Relaxed structures from a DFT study of N on Se's site in free-standing monolayer GaSe

They can include metastable forms and reference structures, such as a clean host or a free molecule. Learned potentials proposed many of the starting structures, and made any amorphous part.

A slab (Ga72NSe71, charge -1), relaxed in HSE06:
144
Lattice="22.6561 0 0 -11.328 19.6207 0 0 0 21" pbc="T T F"
Se 0 2.18 8.032
Se 3.775 2.177 8.146
Se 18.881 2.177 8.147
Se -1.885 5.451 8.146
Se 1.885 5.451 8.146
Se -9.438 18.533 8.147
Se 9.437 18.533 8.146
Se 7.549 2.182 8.2
Se 11.328 2.183 8.209
Se 15.107 2.182 8.201
Se 5.661 5.448 8.192
Se 16.996 5.448 8.193
Se 9.439 5.45 8.212
Se 13.218 5.45 8.212
Se -3.776 8.717 8.201
Se 0 8.73 8.172
Se 3.777 8.717 8.199
Se 7.552 8.719 8.212
Se 11.328 8.72 8.218
Se 15.105 8.719 8.212
Se -5.666 11.989 8.209
Se -1.889 11.993 8.195
Se 1.89 11.993 8.195
Se 5.667 11.989 8.208
Se 9.441 11.992 8.212
Se 13.216 11.992 8.213
Se -7.555 15.262 8.201
Se -3.775 15.258 8.195
Se 0 15.261 8.199
Se 3.775 15.259 8.195
Se 7.556 15.262 8.201
Se 11.328 15.264 8.193
Se -5.656 18.526 8.173
Se -1.885 18.531 8.195
Se 1.886 18.531 8.196
Se 5.656 18.526 8.174
Ga 3.766 0.006 9.314
Ga 18.89 0.005 9.315
Ga -0.001 0.051 9.31
Ga -1.844 3.245 9.309
Ga 1.844 3.245 9.309
Ga 5.629 3.256 9.335
Ga 17.027 3.256 9.336
Ga -3.746 6.517 9.336
Ga 0 6.529 9.313
Ga 3.747 6.517 9.334
Ga -1.881 9.805 9.341
Ga 1.881 9.805 9.34
Ga 0 13.078 9.348
Ga -9.445 16.388 9.336
Ga -5.665 16.36 9.342
Ga -1.89 16.352 9.348
Ga 1.89 16.352 9.348
Ga 5.665 16.36 9.342
Ga 9.446 16.388 9.336
Ga -3.784 19.617 9.341
Ga 3.784 19.617 9.342
Ga 9.431 3.265 9.359
Ga 13.225 3.265 9.36
Ga 7.538 6.532 9.356
Ga 11.328 6.536 9.365
Ga 15.119 6.532 9.357
Ga -5.655 9.805 9.359
Ga 5.655 9.805 9.358
Ga 9.437 9.813 9.365
Ga 13.22 9.813 9.365
Ga -7.552 13.091 9.36
Ga -3.774 13.082 9.352
Ga 3.775 13.082 9.351
Ga 7.552 13.091 9.359
Ga 11.328 13.097 9.357
Ga 0 19.619 9.352
Ga 3.752 0.015 11.775
Ga 7.534 0 11.797
Ga 11.328 -0.001 11.807
Ga 15.122 0 11.798
Ga 18.905 0.014 11.775
Ga -0.001 0.365 11.767
Ga -1.572 3.088 11.767
Ga 1.571 3.087 11.766
Ga 5.569 3.251 11.792
Ga 9.417 3.262 11.815
Ga 13.24 3.263 11.815
Ga 17.088 3.251 11.793
Ga -3.711 6.467 11.792
Ga 0 6.512 11.774
Ga 3.712 6.468 11.791
Ga 7.527 6.526 11.812
Ga 11.328 6.533 11.821
Ga 15.13 6.526 11.813
Ga -5.645 9.794 11.815
Ga -1.878 9.795 11.797
Ga 1.879 9.795 11.797
Ga 5.646 9.794 11.814
Ga 9.434 9.814 11.821
Ga 13.222 9.814 11.821
Ga -7.557 13.105 11.815
Ga -3.775 13.081 11.807
Ga 0 13.075 11.805
Ga 3.775 13.081 11.807
Ga 7.557 13.105 11.815
Ga 11.328 13.11 11.813
Ga -9.471 16.443 11.793
Ga -5.672 16.366 11.798
Ga -1.893 16.353 11.805
Ga 1.893 16.353 11.805
Ga 5.673 16.367 11.798
Ga 9.471 16.443 11.792
N 0 2.18 12.325
Se 3.656 2.179 12.904
Se 7.504 2.181 12.939
Se 15.153 2.181 12.94
Se 19.001 2.178 12.904
Se -1.825 5.347 12.904
Se 1.826 5.347 12.902
Se 5.633 5.432 12.947
Se 17.024 5.432 12.948
Se -3.752 8.678 12.94
Se 0 8.701 12.942
Se 3.753 8.678 12.939
Se -7.577 15.302 12.94
Se 7.577 15.302 12.94
Se 11.328 15.297 12.948
Se -5.681 18.54 12.943
Se 5.681 18.541 12.943
Se -9.499 18.636 12.903
Se 9.499 18.636 12.905
Se 11.328 2.18 12.957
Se 9.429 5.446 12.964
Se 13.228 5.446 12.965
Se 7.543 8.713 12.963
Se 11.328 8.72 12.968
Se 15.114 8.713 12.965
Se -5.663 11.991 12.957
Se -1.888 11.982 12.953
Se 1.889 11.982 12.952
Se 5.664 11.991 12.957
Se 9.442 12.002 12.964
Se 13.214 12.002 12.965
Se -3.783 15.265 12.953
Se 0 15.261 12.952
Se 3.783 15.264 12.953
Se -1.895 18.535 12.953
Se 1.895 18.535 12.953

A slab (Ga72NSe71, charge -2, net moment 1 μB), relaxed in r2SCAN+rVV10:
144
Lattice="22.5035 0 0 -11.2517 19.4886 0 0 0 21" pbc="T T F"
Se 0.003 2.165 8.05
Se 3.752 2.163 8.139
Se 18.759 2.16 8.144
Se -1.866 5.416 8.137
Se 1.873 5.417 8.14
Se -9.371 18.413 8.147
Se 9.376 18.411 8.143
Se 7.5 2.17 8.194
Se 11.257 2.169 8.201
Se 15.012 2.169 8.197
Se 5.626 5.414 8.18
Se 9.378 5.417 8.199
Se 13.135 5.416 8.2
Se 16.886 5.413 8.18
Se -3.746 8.658 8.192
Se 0.005 8.671 8.164
Se 3.755 8.659 8.194
Se 7.504 8.663 8.2
Se 11.256 8.666 8.206
Se 15.007 8.662 8.198
Se -5.625 11.913 8.199
Se -1.873 11.915 8.184
Se 1.884 11.916 8.188
Se 5.634 11.913 8.204
Se 9.382 11.918 8.206
Se 13.129 11.918 8.202
Se -7.503 15.164 8.198
Se -3.747 15.159 8.186
Se 0.005 15.162 8.191
Se 3.756 15.158 8.191
Se 7.51 15.164 8.204
Se 11.255 15.166 8.192
Se -5.617 18.406 8.167
Se -1.868 18.41 8.189
Se 1.879 18.409 8.189
Se 5.627 18.405 8.178
Ga 0.001 0.044 9.327
Ga 3.745 0.01 9.315
Ga 7.496 -0.001 9.341
Ga 15.015 0 9.347
Ga 18.771 0.008 9.32
Ga -1.834 3.23 9.322
Ga 1.842 3.228 9.322
Ga 5.592 3.239 9.334
Ga 16.92 3.239 9.338
Ga -3.716 6.471 9.334
Ga 0.002 6.488 9.31
Ga 3.725 6.473 9.335
Ga 7.49 6.491 9.349
Ga 15.023 6.49 9.349
Ga -1.864 9.741 9.337
Ga 1.872 9.741 9.338
Ga -3.745 12.996 9.346
Ga 0.004 12.993 9.346
Ga -1.874 16.244 9.347
Ga 1.883 16.244 9.35
Ga -9.38 16.282 9.344
Ga -5.623 16.253 9.342
Ga 5.632 16.251 9.349
Ga 9.388 16.284 9.346
Ga 11.258 0 9.35
Ga 9.372 3.247 9.358
Ga 13.141 3.247 9.36
Ga 11.256 6.495 9.358
Ga -5.614 9.742 9.356
Ga 5.622 9.742 9.36
Ga 9.377 9.75 9.361
Ga 13.136 9.751 9.359
Ga -7.498 13.005 9.362
Ga 3.755 12.997 9.352
Ga 7.506 13.006 9.367
Ga 11.257 13.012 9.358
Ga 0.005 6.47 11.747
Ga 3.73 0.02 11.752
Ga 7.487 0.006 11.774
Ga 11.257 0.004 11.783
Ga 15.023 0.006 11.78
Ga 18.785 0.018 11.757
Ga 0.001 0.362 11.762
Ga -1.56 3.072 11.758
Ga 1.565 3.07 11.758
Ga 5.536 3.23 11.768
Ga 9.355 3.24 11.792
Ga 13.155 3.24 11.794
Ga 16.975 3.231 11.772
Ga -3.679 6.426 11.768
Ga 3.688 6.426 11.769
Ga 7.481 6.485 11.781
Ga 11.256 6.494 11.792
Ga 15.032 6.485 11.781
Ga -5.6 9.731 11.79
Ga -1.863 9.73 11.77
Ga 1.873 9.729 11.771
Ga 5.608 9.731 11.795
Ga 9.376 9.749 11.795
Ga 13.135 9.75 11.793
Ga -7.5 13.022 11.797
Ga -3.747 12.995 11.779
Ga 0.004 12.991 11.781
Ga 3.756 12.995 11.784
Ga 7.507 13.021 11.801
Ga 11.256 13.024 11.79
Ga -1.876 16.245 11.781
Ga 1.883 16.246 11.785
Ga -9.401 16.337 11.777
Ga -5.634 16.258 11.776
Ga 5.641 16.257 11.782
Ga 9.407 16.339 11.78
N 0.002 2.169 12.343
Se 3.635 2.169 12.89
Se 7.455 2.169 12.925
Se 11.255 2.168 12.941
Se 15.055 2.171 12.929
Se 18.877 2.168 12.892
Se -1.807 5.315 12.89
Se 1.816 5.313 12.889
Se 5.6 5.399 12.925
Se 9.369 5.413 12.941
Se 13.143 5.414 12.941
Se 16.913 5.401 12.926
Se -3.722 8.621 12.92
Se 0.004 8.645 12.922
Se 3.729 8.619 12.925
Se 7.497 8.656 12.943
Se 11.256 8.664 12.95
Se 15.016 8.657 12.94
Se -5.619 11.912 12.939
Se -1.873 11.903 12.931
Se 1.881 11.902 12.933
Se 5.627 11.912 12.946
Se 9.383 11.922 12.947
Se 13.13 11.923 12.946
Se -7.521 15.203 12.929
Se -3.755 15.163 12.934
Se 0.003 15.16 12.937
Se 3.761 15.163 12.94
Se 7.53 15.202 12.935
Se 11.255 15.197 12.933
Se -5.638 18.419 12.926
Se -1.878 18.415 12.933
Se 1.885 18.414 12.939
Se 5.648 18.42 12.929
Se -9.43 18.517 12.893
Se 9.438 18.515 12.902

A slab (Ga72NSe71, charge +1), relaxed in rev-vdW-DF2:
144
Lattice="22.7553 0 0 -11.3777 19.7067 0 0 0 21" pbc="T T F"
Se -0.001 2.189 8.054
Se 3.817 2.184 8.104
Se 7.591 2.19 8.101
Se 11.378 2.193 8.126
Se 15.164 2.19 8.102
Se 18.938 2.184 8.098
Se -1.905 5.498 8.099
Se 1.904 5.498 8.104
Se 5.702 5.482 8.082
Se 9.484 5.476 8.126
Se 13.271 5.475 8.126
Se 17.053 5.481 8.083
Se -3.796 8.763 8.103
Se 0 8.786 8.064
Se 3.796 8.764 8.102
Se 7.587 8.76 8.126
Se 11.378 8.759 8.129
Se 15.168 8.76 8.126
Se -5.692 12.041 8.126
Se -1.899 12.046 8.109
Se 1.898 12.046 8.109
Se 5.692 12.041 8.126
Se 9.481 12.04 8.126
Se 13.274 12.04 8.126
Se -7.583 15.322 8.102
Se -3.791 15.324 8.109
Se 0 15.327 8.112
Se 3.791 15.324 8.109
Se 7.582 15.322 8.102
Se 11.378 15.312 8.082
Se -9.466 18.593 8.1
Se -5.666 18.599 8.064
Se -1.893 18.612 8.109
Se 1.892 18.612 8.109
Se 5.665 18.598 8.064
Se 9.465 18.593 8.098
Ga 1.901 3.287 9.205
Ga 20.851 3.288 9.205
Ga -0.003 6.617 9.246
Ga -7.545 19.68 9.247
Ga 7.545 19.683 9.246
Ga 11.376 19.698 9.207
Ga 11.377 -0.002 9.293
Ga 5.713 3.304 9.272
Ga 9.48 3.285 9.3
Ga 13.276 3.285 9.3
Ga 17.045 3.303 9.272
Ga 3.822 6.58 9.272
Ga 7.587 6.57 9.296
Ga 11.378 6.571 9.308
Ga 15.169 6.569 9.296
Ga 18.935 6.578 9.273
Ga -5.688 9.852 9.3
Ga -1.895 9.857 9.279
Ga 1.895 9.857 9.279
Ga 5.688 9.852 9.3
Ga 9.483 9.852 9.308
Ga 13.273 9.852 9.308
Ga -7.586 13.139 9.3
Ga -3.792 13.139 9.293
Ga 0 13.138 9.289
Ga 3.791 13.138 9.293
Ga 7.586 13.139 9.3
Ga 11.378 13.136 9.297
Ga -5.685 16.422 9.279
Ga -1.896 16.422 9.289
Ga 1.896 16.422 9.289
Ga 5.685 16.422 9.278
Ga 9.487 16.394 9.271
Ga 13.268 16.394 9.272
Ga -3.791 19.704 9.279
Ga 3.79 19.704 9.278
Ga 7.576 0.001 11.738
Ga 15.178 0.001 11.738
Ga -0.002 0.302 11.713
Ga -1.634 3.133 11.71
Ga 1.632 3.132 11.716
Ga 5.652 3.302 11.726
Ga 17.106 3.3 11.726
Ga 3.789 6.527 11.726
Ga 18.968 6.526 11.726
Ga -0.002 6.598 11.702
Ga -1.893 9.845 11.738
Ga 1.893 9.845 11.739
Ga 0 13.134 11.748
Ga -5.694 16.429 11.738
Ga -1.899 16.424 11.748
Ga 1.899 16.424 11.748
Ga 5.694 16.429 11.738
Ga 9.515 16.447 11.725
Ga 13.239 16.448 11.726
Ga -7.561 19.69 11.704
Ga 7.561 19.692 11.702
Ga 11.377 0 11.751
Ga 9.464 3.283 11.76
Ga 13.292 3.283 11.76
Ga 7.575 6.563 11.757
Ga 11.378 6.568 11.767
Ga 15.181 6.563 11.757
Ga -5.679 9.838 11.761
Ga 5.679 9.838 11.761
Ga 9.481 9.854 11.766
Ga 13.275 9.854 11.767
Ga -3.793 13.138 11.751
Ga 3.793 13.138 11.751
Ga 11.378 13.149 11.758
Ga -7.593 13.154 11.76
Ga 7.593 13.154 11.76
N -0.001 2.189 12.11
Se 3.677 2.188 12.808
Se 19.081 2.187 12.811
Se -1.835 5.372 12.812
Se 1.836 5.375 12.808
Se -9.539 18.714 12.812
Se 9.538 18.713 12.813
Se 7.536 2.188 12.919
Se 11.378 2.19 12.926
Se 15.22 2.188 12.918
Se 5.669 5.462 12.938
Se 9.472 5.471 12.938
Se 13.284 5.471 12.937
Se 17.087 5.462 12.938
Se -3.766 8.716 12.918
Se 0 8.747 12.927
Se 3.766 8.716 12.919
Se 7.578 8.752 12.938
Se 11.378 8.759 12.946
Se 15.178 8.752 12.938
Se -5.69 12.043 12.927
Se -1.897 12.031 12.923
Se 1.897 12.031 12.923
Se 5.689 12.043 12.927
Se 9.483 12.053 12.937
Se 13.272 12.053 12.938
Se -3.803 15.333 12.923
Se 0 15.327 12.925
Se 3.803 15.333 12.923
Se -7.609 15.371 12.918
Se 7.609 15.372 12.918
Se 11.377 15.351 12.938
Se -5.699 18.618 12.927
Se -1.906 18.618 12.923
Se 1.906 18.618 12.923
Se 5.699 18.618 12.926

A slab (Ga72NSe71, net moment 1 μB), relaxed in rev-vdW-DF2:
144
Lattice="22.7553 0 0 -11.3777 19.7067 0 0 0 21" pbc="T T F"
Se 0 2.189 8.02
Se 3.803 2.187 8.112
Se 7.586 2.191 8.148
Se 15.169 2.191 8.146
Se 18.953 2.186 8.111
Se -1.898 5.485 8.111
Se 1.899 5.485 8.113
Se 5.694 5.477 8.133
Se 17.061 5.477 8.133
Se -3.794 8.759 8.148
Se 0 8.775 8.113
Se 3.795 8.759 8.147
Se -1.898 12.046 8.147
Se 1.898 12.046 8.147
Se -7.586 15.326 8.148
Se -3.791 15.325 8.147
Se 0 15.328 8.149
Se 3.791 15.325 8.146
Se 7.586 15.326 8.147
Se 11.378 15.321 8.134
Se -9.473 18.605 8.114
Se -5.675 18.604 8.114
Se -1.893 18.612 8.147
Se 1.893 18.612 8.146
Se 5.674 18.604 8.113
Se 9.473 18.604 8.111
Se 11.378 2.193 8.161
Se 9.483 5.475 8.163
Se 13.273 5.475 8.162
Se 7.586 8.759 8.163
Se 11.378 8.759 8.167
Se 15.169 8.759 8.163
Se -5.692 12.041 8.161
Se 5.692 12.041 8.161
Se 9.482 12.042 8.163
Se 13.274 12.042 8.163
Ga -0.001 0.027 9.253
Ga 11.378 -0.001 9.33
Ga -1.873 3.272 9.251
Ga 1.873 3.272 9.252
Ga 5.68 3.287 9.311
Ga 9.477 3.283 9.338
Ga 13.278 3.283 9.337
Ga 17.075 3.287 9.309
Ga -0.001 6.586 9.286
Ga 3.791 6.561 9.31
Ga 7.58 6.566 9.334
Ga 11.378 6.568 9.344
Ga 15.176 6.566 9.334
Ga 18.965 6.56 9.31
Ga -5.685 9.851 9.338
Ga -1.891 9.853 9.318
Ga 1.892 9.853 9.318
Ga 5.685 9.851 9.337
Ga 9.481 9.854 9.344
Ga 13.275 9.854 9.344
Ga -7.586 13.142 9.338
Ga -3.792 13.139 9.331
Ga 0 13.137 9.327
Ga 3.792 13.139 9.33
Ga 7.586 13.142 9.337
Ga 11.378 13.144 9.335
Ga -5.687 16.427 9.318
Ga -1.897 16.423 9.327
Ga 1.897 16.423 9.327
Ga 5.687 16.427 9.317
Ga 9.488 16.428 9.31
Ga 13.268 16.428 9.311
Ga -7.572 19.699 9.287
Ga -3.796 19.703 9.318
Ga 3.795 19.703 9.317
Ga 7.572 19.699 9.285
Ga 3.792 0.002 11.743
Ga 18.964 0 11.741
Ga -0.001 0.305 11.738
Ga -1.631 3.131 11.735
Ga 1.63 3.131 11.737
Ga -0.001 6.569 11.742
Ga 7.572 0 11.777
Ga 11.378 0 11.788
Ga 15.183 0 11.775
Ga 5.622 3.284 11.767
Ga 9.462 3.281 11.796
Ga 13.294 3.281 11.796
Ga 17.133 3.283 11.765
Ga -3.758 6.511 11.766
Ga 3.759 6.511 11.766
Ga 7.57 6.56 11.793
Ga 11.378 6.565 11.802
Ga 15.186 6.56 11.793
Ga -5.676 9.838 11.797
Ga -1.889 9.842 11.776
Ga 1.89 9.842 11.776
Ga 5.676 9.838 11.796
Ga 9.479 9.855 11.802
Ga 13.277 9.855 11.802
Ga -3.793 13.138 11.789
Ga 0 13.134 11.786
Ga 3.793 13.138 11.788
Ga -7.592 13.156 11.797
Ga 7.592 13.156 11.796
Ga 11.378 13.155 11.794
Ga -5.696 16.434 11.777
Ga -1.9 16.425 11.786
Ga 1.9 16.424 11.785
Ga 5.695 16.434 11.775
Ga -9.514 16.48 11.767
Ga 9.514 16.48 11.766
N -0.001 2.189 12.186
Se 3.67 2.189 12.884
Se 7.535 2.19 12.95
Se 15.221 2.19 12.949
Se 19.085 2.188 12.881
Se -1.833 5.368 12.883
Se 1.834 5.37 12.882
Se -3.767 8.714 12.949
Se 3.768 8.715 12.95
Se 7.61 15.371 12.949
Se -9.541 18.719 12.883
Se 9.54 18.718 12.884
Se 11.378 2.19 12.965
Se 5.664 5.46 12.963
Se 9.472 5.471 12.974
Se 13.284 5.471 12.974
Se 17.092 5.459 12.962
Se 0 8.739 12.955
Se 7.577 8.752 12.974
Se 11.378 8.758 12.98
Se 15.178 8.751 12.974
Se -5.689 12.043 12.967
Se -1.897 12.033 12.961
Se 1.897 12.033 12.96
Se 5.689 12.043 12.966
Se 9.483 12.053 12.974
Se 13.272 12.053 12.975
Se -3.802 15.332 12.961
Se 0 15.328 12.962
Se 3.802 15.332 12.96
Se -7.61 15.371 12.951
Se 11.378 15.357 12.963
Se -5.706 18.622 12.955
Se -1.905 18.618 12.961
Se 1.905 18.617 12.96
Se 5.706 18.622 12.953

A slab (Ga72NSe71, charge -1), relaxed in rev-vdW-DF2:
144
Lattice="22.7553 0 0 -11.3777 19.7067 0 0 0 21" pbc="T T F"
Se 0 2.189 8.012
Se 3.792 2.186 8.109
Se 18.964 2.185 8.111
Se -1.892 5.476 8.109
Se 1.893 5.476 8.111
Se 0 8.769 8.139
Se -9.478 18.614 8.112
Se -5.68 18.607 8.14
Se 5.68 18.607 8.139
Se 9.477 18.613 8.109
Se 7.583 2.192 8.166
Se 11.378 2.193 8.175
Se 15.173 2.192 8.166
Se 5.686 5.472 8.158
Se 9.481 5.474 8.177
Se 13.276 5.474 8.178
Se 17.07 5.472 8.159
Se -3.793 8.755 8.167
Se 3.793 8.756 8.164
Se 7.585 8.758 8.177
Se 11.378 8.759 8.184
Se 15.171 8.758 8.178
Se -5.691 12.042 8.175
Se -1.898 12.046 8.161
Se 1.898 12.046 8.161
Se 5.691 12.042 8.174
Se 9.482 12.044 8.178
Se 13.274 12.044 8.178
Se -7.588 15.328 8.166
Se -3.791 15.325 8.161
Se 0 15.328 8.165
Se 3.791 15.325 8.161
Se 7.588 15.328 8.167
Se 11.378 15.332 8.159
Se -1.893 18.612 8.161
Se 1.893 18.612 8.161
Ga -0.002 0.047 9.31
Ga 3.782 0.007 9.303
Ga 18.973 0.005 9.303
Ga -1.854 3.261 9.309
Ga 1.857 3.261 9.31
Ga 5.653 3.269 9.325
Ga 17.103 3.269 9.326
Ga -3.76 6.544 9.326
Ga 3.763 6.546 9.324
Ga -0.001 6.558 9.304
Ga 7.571 6.56 9.347
Ga 15.186 6.56 9.348
Ga -1.889 9.848 9.333
Ga 1.889 9.848 9.332
Ga -3.791 13.139 9.344
Ga 0 13.136 9.34
Ga 3.791 13.139 9.343
Ga 11.378 13.155 9.348
Ga -5.69 16.431 9.333
Ga -1.898 16.424 9.34
Ga 1.899 16.424 9.34
Ga 5.69 16.431 9.333
Ga -9.486 16.461 9.326
Ga 9.487 16.461 9.326
Ga -3.801 19.703 9.333
Ga 0 19.704 9.343
Ga 3.8 19.703 9.333
Ga 9.473 3.279 9.351
Ga 13.283 3.279 9.351
Ga 11.378 6.565 9.357
Ga -5.679 9.848 9.351
Ga 5.68 9.849 9.35
Ga 9.478 9.856 9.357
Ga 13.278 9.856 9.357
Ga -7.584 13.148 9.351
Ga 7.585 13.148 9.351
Ga 3.77 0.016 11.766
Ga 7.568 0 11.791
Ga 11.378 -0.001 11.801
Ga 15.187 0 11.79
Ga 18.986 0.012 11.766
Ga -0.002 0.358 11.769
Ga -1.587 3.104 11.768
Ga 1.582 3.103 11.769
Ga 5.592 3.266 11.784
Ga 9.457 3.277 11.809
Ga 13.297 3.277 11.809
Ga 17.162 3.265 11.784
Ga -3.728 6.495 11.785
Ga 0 6.542 11.766
Ga 3.729 6.496 11.783
Ga 7.56 6.554 11.805
Ga 11.378 6.562 11.814
Ga 15.196 6.554 11.806
Ga -5.67 9.837 11.809
Ga -1.887 9.839 11.79
Ga 1.887 9.838 11.79
Ga 5.67 9.837 11.808
Ga 9.475 9.857 11.814
Ga 13.281 9.857 11.815
Ga -3.792 13.139 11.801
Ga 0 13.132 11.798
Ga 3.792 13.138 11.8
Ga -7.59 13.162 11.809
Ga 7.59 13.161 11.808
Ga 11.378 13.167 11.806
Ga -5.697 16.438 11.791
Ga -1.901 16.425 11.799
Ga 1.901 16.425 11.798
Ga 5.697 16.438 11.791
Ga -9.512 16.514 11.785
Ga 9.513 16.514 11.785
N -0.003 2.188 12.347
Se 3.671 2.187 12.926
Se 19.084 2.185 12.925
Se -1.832 5.37 12.926
Se 1.833 5.372 12.923
Se -9.538 18.719 12.924
Se 9.538 18.717 12.927
Se 7.534 2.19 12.959
Se 11.377 2.189 12.977
Se 15.22 2.19 12.959
Se 5.658 5.456 12.966
Se 9.47 5.47 12.984
Se 13.286 5.47 12.984
Se 17.099 5.456 12.967
Se -3.768 8.715 12.959
Se 0 8.74 12.962
Se 3.768 8.715 12.959
Se 7.576 8.751 12.983
Se 11.378 8.759 12.988
Se 15.18 8.751 12.985
Se -5.688 12.043 12.978
Se -1.897 12.035 12.973
Se 1.897 12.035 12.972
Se 5.688 12.043 12.977
Se 9.484 12.055 12.984
Se 13.272 12.055 12.985
Se -3.8 15.332 12.973
Se 0 15.328 12.972
Se 3.8 15.331 12.972
Se -7.61 15.37 12.96
Se 7.611 15.37 12.959
Se 11.378 15.364 12.967
Se -5.706 18.622 12.961
Se -1.903 18.617 12.973
Se 1.903 18.616 12.973
Se 5.705 18.622 12.962
